Relaxed structures: InAs/In0.3125Ga0.6875As0.75Sb0.25 on InP(001)

Each layer is strained to the substrate's lattice, and an alloy is one quasirandom cell.

A superlattice of the two layers (As42Ga15In33Sb6), relaxed in r2SCAN:
96
Lattice="8.3226 0 0 0 8.3226 0 0 0 36.6835" pbc="T T T"
In 8.308 4.116 0.848
In 4.186 4.19 0.807
In 4.156 8.303 0.771
In 0.018 0.055 0.871
As 6.221 0.012 2.384
As 2.097 4.172 2.378
As 6.235 4.151 2.416
As 2.115 8.316 2.401
In 2.106 2.091 3.955
In 6.223 2.073 3.983
In 2.083 6.235 3.971
In 6.247 6.251 3.959
As 0.011 2.081 5.517
As 0.001 6.242 5.535
As 4.168 6.24 5.537
As 4.157 2.083 5.561
In 0.006 0.005 7.097
In 0.003 4.156 7.102
In 4.164 4.168 7.121
In 4.162 8.315 7.113
As 2.078 4.161 8.685
As 6.25 4.16 8.681
As 2.078 8.319 8.677
As 6.251 8.32 8.672
In 6.248 2.075 10.246
In 6.249 6.244 10.249
In 2.079 2.073 10.25
In 2.078 6.246 10.253
As 4.165 2.065 11.811
As 8.322 2.073 11.825
As 0.001 6.243 11.828
As 4.164 6.252 11.816
In 4.172 0 13.407
In 0.005 4.157 13.391
In 4.156 4.155 13.36
In 8.313 8.319 13.405
As 2.095 4.147 14.948
As 6.227 4.159 14.933
As 2.079 0.005 14.965
As 6.245 8.315 14.999
In 2.085 2.081 16.542
In 6.234 2.108 16.531
In 2.1 6.232 16.508
In 6.221 6.205 16.542
As 4.166 2.074 18.129
As 8.315 2.161 18.107
As 0.015 6.147 18.068
As 4.143 6.232 18.137
Ga 4.096 4.146 19.486
Ga 0.064 4.172 19.51
Ga 4.166 8.322 19.48
In 8.289 8.296 19.562
As 2.204 0.015 20.905
As 2.095 4.13 20.91
Sb 6.223 4.226 21.023
As 6.087 8.251 21
In 2.204 6.255 22.439
In 2.133 2.045 22.529
Ga 6.085 6.359 22.533
In 6.196 1.962 22.623
Sb 8.243 6.389 23.981
As 0.026 1.894 24.082
As 4.215 6.294 24.121
As 4.14 2.051 24.215
Ga 4.179 4.191 25.436
In 8.309 4.077 25.452
Ga 4.16 8.322 25.622
Ga 0.004 0.046 25.683
As 2.093 0.007 27.035
As 6.231 0.018 27.052
Sb 2.181 4.173 27.079
Sb 6.143 4.159 27.104
Ga 2.124 1.977 28.518
Ga 6.201 1.986 28.538
Ga 6.215 6.35 28.522
Ga 2.109 6.363 28.505
As 0.003 2.109 29.834
As 0.013 6.225 29.817
As 4.162 2.007 29.937
As 4.149 6.319 29.923
Ga 0.063 4.178 31.19
Ga 4.1 4.158 31.193
Ga 4.167 0.004 31.383
In 8.295 8.314 31.397
As 2.089 4.141 32.597
Sb 6.233 4.226 32.716
As 2.182 0.026 32.782
As 6.121 8.266 32.873
In 2.182 6.197 34.22
In 2.099 2.129 34.313
Ga 6.124 6.301 34.31
In 6.23 2.039 34.425
As 4.228 6.228 35.841
Sb 8.248 6.259 35.805
As 0.035 2.078 35.923
As 4.132 2.103 35.948
